Relaxed crystal structures

CdSi7P2 (I-4m2), relaxed in r2SCAN+rVV10:
{"group": "I-4m2", "cell": {"a": 3.827, "c": 28.061}, "sites": [["Cd", "2a", 0, 0, 0], ["P", "4f", 0, 0.5, 0.059], ["Si", "4e", 0, 0, 0.3953], ["Si", "4f", 0, 0.5, 0.6529], ["Si", "4e", 0, 0, 0.2014], ["Si", "2c", 0, 0.5, 0.25]]}

CdGe7P2 (I-4m2), relaxed in r2SCAN+rVV10:
{"group": "I-4m2", "cell": {"a": 3.965, "c": 28.71}, "sites": [["Cd", "2a", 0, 0, 0], ["P", "4f", 0, 0.5, 0.055], ["Ge", "4e", 0, 0, 0.3985], ["Ge", "4f", 0, 0.5, 0.6509], ["Ge", "4e", 0, 0, 0.2003], ["Ge", "2c", 0, 0.5, 0.25]]}

LiCdAl3P4 (P-4m2), relaxed in r2SCAN+rVV10:
{"group": "P-4m2", "cell": {"a": 3.965, "c": 11.24}, "sites": [["Cd", "1a", 0, 0, 0], ["Li", "1b", 0.5, 0.5, 0], ["P", "2g", 0, 0.5, 0.144], ["Al", "2f", 0.5, 0.5, 0.2636], ["P", "2g", 0, 0.5, 0.6185], ["Al", "1d", 0, 0, 0.5]]}

Cd4Zn3Be13Te20 (P-4m2), relaxed in r2SCAN+rVV10:
{"group": "P-4m2", "cell": {"a": 4.121, "c": 59.973}, "sites": [["Zn", "1a", 0, 0, 0], ["Te", "2g", 0, 0.5, 0.0264], ["Cd", "2f", 0.5, 0.5, 0.0574], ["Te", "2g", 0, 0.5, 0.9116], ["Zn", "2e", 0, 0, 0.1148], ["Te", "2g", 0, 0.5, 0.1411], ["Cd", "2f", 0.5, 0.5, 0.1721], ["Te", "2g", 0, 0.5, 0.7968], ["Be", "2e", 0, 0, 0.2256], ["Te", "2g", 0, 0.5, 0.2486], ["Be", "2f", 0.5, 0.5, 0.2714], ["Te", "2g", 0, 0.5, 0.7057], ["Be", "2e", 0, 0, 0.3172], ["Te", "2g", 0, 0.5, 0.34], ["Be", "2f", 0.5, 0.5, 0.3629], ["Te", "2g", 0, 0.5, 0.6143], ["Be", "2e", 0, 0, 0.4086], ["Te", "2g", 0, 0.5, 0.4314], ["Be", "2f", 0.5, 0.5, 0.4543], ["Te", "2g", 0, 0.5, 0.5229], ["Be", "1d", 0, 0, 0.5]]}

Cd2ZnBe7Te10 (Pmm2), relaxed in r2SCAN+rVV10:
{"group": "Pmm2", "cell": {"a": 4.104, "b": 4.106, "c": 29.857}, "sites": [["Be", "1a", 0, 0, 0], ["Te", "1b", 0, 0.5, 0.0453], ["Cd", "1d", 0.5, 0.5, 0.1081], ["Te", "1c", 0.5, 0, 0.1705], ["Zn", "1a", 0, 0, 0.2236], ["Te", "1b", 0, 0.5, 0.2774], ["Be", "1d", 0.5, 0.5, 0.323], ["Te", "1c", 0.5, 0, 0.3692], ["Be", "1a", 0, 0, 0.4153], ["Te", "1b", 0, 0.5, 0.4613], ["Be", "1d", 0.5, 0.5, 0.5074], ["Te", "1c", 0.5, 0, 0.5535], ["Be", "1a", 0, 0, 0.5996], ["Te", "1b", 0, 0.5, 0.6456], ["Be", "1d", 0.5, 0.5, 0.6917], ["Te", "1c", 0.5, 0, 0.7378], ["Be", "1a", 0, 0, 0.7842], ["Te", "1b", 0, 0.5, 0.8292], ["Cd", "1d", 0.5, 0.5, 0.892], ["Te", "1c", 0.5, 0, 0.9547]]}

Cd2ZnBe7Te10 (P1), relaxed in r2SCAN+rVV10:
{"group": "P1", "cell": {"a": 9.209, "b": 9.25, "c": 5.872, "alpha": 90.01, "beta": 89.98, "gamma": 90.34}, "sites": [["Cd", "1a", 0, 0, 0], ["Cd", "1a", 0.5044, 0.4999, 0.4975], ["Zn", "1a", 0.1924, 0.399, -0.0011], ["Be", "1a", 0.4025, 0.8083, 0], ["Be", "1a", 0.6029, 0.1907, -0.0035], ["Be", "1a", 0.8036, 0.6005, -0.0002], ["Be", "1a", 0.6941, 0.8998, 0.5014], ["Be", "1a", 0.8965, 0.3051, 0.4969], ["Be", "1a", 0.0973, 0.6986, 0.4974], ["Be", "1a", 0.309, 0.0929, 0.5032], ["Te", "1a", 0.1076, 0.2073, 0.2982], ["Te", "1a", 0.8876, 0.7825, 0.2776], ["Te", "1a", 0.2181, 0.8882, 0.7254], ["Te", "1a", 0.7837, 0.109, 0.7194], ["Te", "1a", 0.6097, 0.7183, 0.781], ["Te", "1a", 0.4001, 0.2752, 0.7678], ["Te", "1a", 0.7186, 0.3877, 0.2133], ["Te", "1a", 0.2867, 0.621, 0.232], ["Te", "1a", 0.5021, -0.0001, 0.2489], ["Te", "1a", -0.0105, 0.5055, 0.7358]]}

Cd2ZnBe7Te10 (C2), relaxed in r2SCAN+rVV10:
{"group": "C2", "cell": {"a": 13.032, "b": 5.887, "c": 13.053, "beta": 89.61}, "sites": [["Zn", "2a", 0, -0.0002, 0], ["Be", "4c", 0.7971, 0.4993, 0.0949], ["Be", "4c", 0.6022, -0.0001, 0.1999], ["Cd", "4c", 0.396, 0.4953, 0.301], ["Be", "4c", 0.1999, -0.0007, 0.3997], ["Be", "2b", 0, 0.5001, 0.5], ["Te", "4c", 0.1576, 0.7392, 0.0526], ["Te", "4c", 0.9499, 0.2909, 0.1451], ["Te", "4c", 0.7351, 0.7187, 0.2418], ["Te", "4c", 0.5626, 0.229, 0.3546], ["Te", "4c", 0.3465, 0.7742, 0.4647]]}
